Sn2CS2 (I4/mmm)

This crystal was derived from Hf2CS2 (I-4m2; itself a randomly generated crystal) by replacing Hf by Sn.

We optimised the atoms and lattice with plane-wave r2SCAN+D3(BJ) in VASP, keeping the symmetry. For comparison we relaxed it with PBE+D3(BJ) (VASP).

Computing times, on virtual CPUs of a shared server
Method | k-points | One run
r2SCAN+D3(BJ) (VASP) | 9×9×9 | not given
r2SCAN+D3(BJ) (GPAW) | 9×9×9 | 2.1 min on 8 CPUs
PBE+D3(BJ) (VASP) | 9×9×9 | not given
r2SCAN (GPAW) | 9×9×9 | 4.7 min on 2 CPUs
HSE06 (VASP) | 5×5×5 | not given
One run is the wall time to compute the 5-atom cell from scratch, at fixed geometry with those k-points, plus any analysis of its bands, orbitals and charges, which differs between methods.

The cell's proportions changed by 48% as it relaxed. A machine-learned potential finds that this structure, once disturbed, distorts and gains at least 290 meV per atom. The density of states is a broadened average over interpolated bands, and can be 20% or more from the value at the Fermi level itself. The formation energy's elemental references include diamond-cubic C and the S8 molecule.

{"space_group": "I4/mmm (No. 139)", "abc_angstrom": [4.775, 4.775, 7.885], "angles": [90, 90, 90], "sites": [["C", "2b", 0, 0, 0.5], ["S", "4e", 0, 0, 0.1957], ["Sn", "4c", 0, 0.5, 0]]}

Formation energy (eV/atom): r2SCAN+D3(BJ) gives 0.479, PBE+D3(BJ) gives 0.386
Volume per atom (Å³): r2SCAN+D3(BJ) gives 17.98, PBE+D3(BJ) gives 17.86
Density of states at E_F (states/eV per atom): r2SCAN+D3(BJ) gives 0.26, PBE+D3(BJ) gives 0.28

It has no band gap in r2SCAN+D3(BJ), and the states at the Fermi level are mainly S p and Sn s.

In r2SCAN+D3(BJ) it is unstable against its elements.